Relaxed crystal structures

SrPtSe2 (Immm), relaxed in r2SCAN:
{"group": "Immm", "cell": {"a": 3.896, "b": 5.786, "c": 8.509}, "sites": [["Sr", "2a", 0, 0, 0], ["Pt", "2c", 0.5, 0.5, 0], ["Se", "4j", 0.5, 0, 0.3182]]}

SrPtSe2 (Cmcm), relaxed in r2SCAN:
{"group": "Cmcm", "cell": {"a": 7.011, "b": 10.315, "c": 5.843}, "sites": [["Sr", "4c", 0, 0.3526, 0.25], ["Pt", "4a", 0, 0, 0], ["Se", "8g", 0.2437, 0.1041, 0.25]]}

SrPtSe2 (C2/m), relaxed in r2SCAN:
{"group": "C2/m", "cell": {"a": 12.903, "b": 6.993, "c": 4.733, "beta": 94.59}, "sites": [["Sr", "4i", 0.2033, 0, 0.7597], ["Pt", "2a", 0, 0, 0], ["Pt", "2d", 0, 0.5, 0.5], ["Se", "8j", 0.1031, 0.249, 0.2739]]}

SrPtSe2 (C2/m), relaxed in r2SCAN:
{"group": "I2/m", "cell": {"a": 142.617, "b": 6.453, "c": 4.604, "beta": 90.37}, "sites": [["Se", "4g", 0, 0.25, 0], ["Pt", "4i", 0.0099, 0, 0.252], ["Pt", "4i", 0.0099, 0.5, 0.752], ["Se", "8j", 0.0198, 0.25, 0.504], ["Pt", "4i", 0.0297, 0, 0.7562], ["Pt", "4i", 0.0297, 0.5, 0.2559], ["Se", "8j", 0.0397, 0.25, 0.008], ["Pt", "4i", 0.0496, 0, 0.2608], ["Pt", "4i", 0.0496, 0.5, 0.7593], ["Se", "8j", 0.0595, 0.2499, 0.5122], ["Pt", "4i", 0.0694, 0, 0.768], ["Pt", "4i", 0.0694, 0.5, 0.2613], ["Se", "8j", 0.0793, 0.2509, 0.0152], ["Pt", "4i", 0.0886, 0, 0.297], ["Pt", "4i", 0.0888, 0.5, 0.7373], ["Se", "8j", 0.0992, 0.2625, 0.5028], ["Sr", "4i", 0.1068, 0, -0.0166], ["Sr", "4i", 0.1195, 0.5, 0.4734], ["Se", "4i", 0.1225, 0, 0.4751], ["Sr", "4i", 0.1364, 0, -0.0225], ["Se", "4i", 0.1345, 0.5, -0.023], ["Sr", "4i", 0.1505, 0.5, 0.4802], ["Se", "4i", 0.1516, 0, 0.4804], ["Sr", "4i", 0.1664, 0, -0.0166], ["Se", "4i", 0.1658, 0.5, -0.0168], ["Sr", "4i", 0.1813, 0.5, 0.4863], ["Se", "4i", 0.1816, 0, 0.4864], ["Sr", "4i", 0.1967, 0, -0.0106], ["Se", "4i", 0.1965, 0.5, -0.0106], ["Sr", "4i", 0.2118, 0.5, 0.4924], ["Se", "4i", 0.212, 0, 0.4924], ["Sr", "4i", 0.2272, 0, -0.0046], ["Se", "4i", 0.2271, 0.5, -0.0046], ["Sr", "4i", 0.2424, 0.5, 0.4985], ["Se", "4i", 0.2424, 0, 0.4985]]}

SrPtSe2 (P21/c), relaxed in r2SCAN:
{"group": "P2_1/c", "cell": {"a": 52.616, "b": 4.579, "c": 8.663, "beta": 93.39}, "sites": [["Se", "4e", 0.0201, 0.0038, 0.8652], ["Pt", "4e", 0.0209, 0.2388, 0.1185], ["Se", "4e", 0.0606, -0.0049, 0.5939], ["Pt", "4e", 0.0597, 0.7361, 0.8398], ["Se", "4e", 0.1008, 0.0027, 0.324], ["Pt", "4e", 0.1021, 0.2284, 0.5802], ["Se", "4e", 0.1415, 0.0025, 0.0504], ["Pt", "4e", 0.1391, 0.7163, 0.2924], ["Se", "4e", 0.1808, 0.0045, 0.7809], ["Pt", "4e", 0.1841, 0.2076, 0.0437], ["Se", "4e", 0.2323, 0.2672, 0.0261], ["Sr", "4e", 0.2312, 0.7754, 0.2683], ["Se", "4e", 0.2914, 0.7512, 0.2999], ["Sr", "4e", 0.2915, 0.2509, 0.0497], ["Se", "4e", 0.351, 0.25, 0.0714], ["Sr", "4e", 0.3509, 0.7501, 0.3213], ["Se", "4e", 0.4106, 0.75, 0.3428], ["Sr", "4e", 0.4106, 0.25, 0.0928], ["Se", "4e", 0.4702, 0.25, 0.1143], ["Sr", "4e", 0.4702, 0.75, 0.3643]]}

SrPtSe2 (R-3), relaxed in r2SCAN:
{"group": "R-3", "cell": {"a": 14.478, "c": 9.989}, "sites": [["Sr", "18f", 0.6272, 0.7251, 0.1723], ["Pt", "18f", 0.1621, 0.1164, 0.1566], ["Se", "18f", 0.2636, 0.0684, -0.0044], ["Se", "18f", 0.8417, 0.8885, 0.301]]}

SrPtSe2 (P21/m), relaxed in r2SCAN:
{"group": "P2_1/m", "cell": {"a": 6.245, "b": 6.067, "c": 6.015, "beta": 109.87}, "sites": [["Sr", "2e", 0.2647, 0.25, 0.5556], ["Pt", "2a", 0, 0, 0], ["Se", "2e", 0.3337, 0.25, 0.0778], ["Se", "2e", 0.8039, 0.25, 0.663]]}

SrPtSe2 (C2/m), relaxed in r2SCAN:
{"group": "C2/m", "cell": {"a": 9.414, "b": 3.844, "c": 9.031, "beta": 138.53}, "sites": [["Sr", "2d", 0, 0.5, 0.5], ["Pt", "2a", 0, 0, 0], ["Se", "4i", 0.3911, 0, 0.757]]}

SrPtSe2 (P21/c), relaxed in r2SCAN:
{"group": "P2_1/c", "cell": {"a": 10.664, "b": 4.541, "c": 8.543, "beta": 93.98}, "sites": [["Se", "4e", 0.0959, -0.0181, 0.8666], ["Pt", "4e", 0.1169, 0.1999, 0.1312], ["Se", "4e", 0.354, 0.2662, 0.1073], ["Sr", "4e", 0.3489, 0.7717, 0.3497]]}

SrPtSe2 (P21/c), relaxed in r2SCAN:
{"group": "P2_1/c", "cell": {"a": 42.103, "b": 4.578, "c": 8.657, "beta": 93.42}, "sites": [["Sr", "4e", 0.0372, 0.25, 0.1359], ["Sr", "4e", 0.1118, 0.7499, 0.4076], ["Sr", "4e", 0.1861, 0.2491, 0.6794], ["Sr", "4e", 0.2614, 0.7249, 0.4611], ["Pt", "4e", 0.3204, 0.2073, 0.1861], ["Pt", "4e", 0.3767, 0.7154, 0.9378], ["Pt", "4e", 0.4227, 0.2266, 0.6491], ["Pt", "4e", 0.4761, 0.7331, 0.391], ["Se", "4e", 0.0373, 0.75, 0.3859], ["Se", "4e", 0.1118, 0.25, 0.1576], ["Se", "4e", 0.1862, 0.7488, 0.4293], ["Se", "4e", 0.2601, 0.233, 0.7034], ["Se", "4e", 0.3245, 0.0041, 0.4491], ["Se", "4e", 0.3736, 0.0029, 0.1796], ["Se", "4e", 0.4244, 0.0025, 0.9058], ["Se", "4e", 0.4747, 0.5041, 0.1359]]}
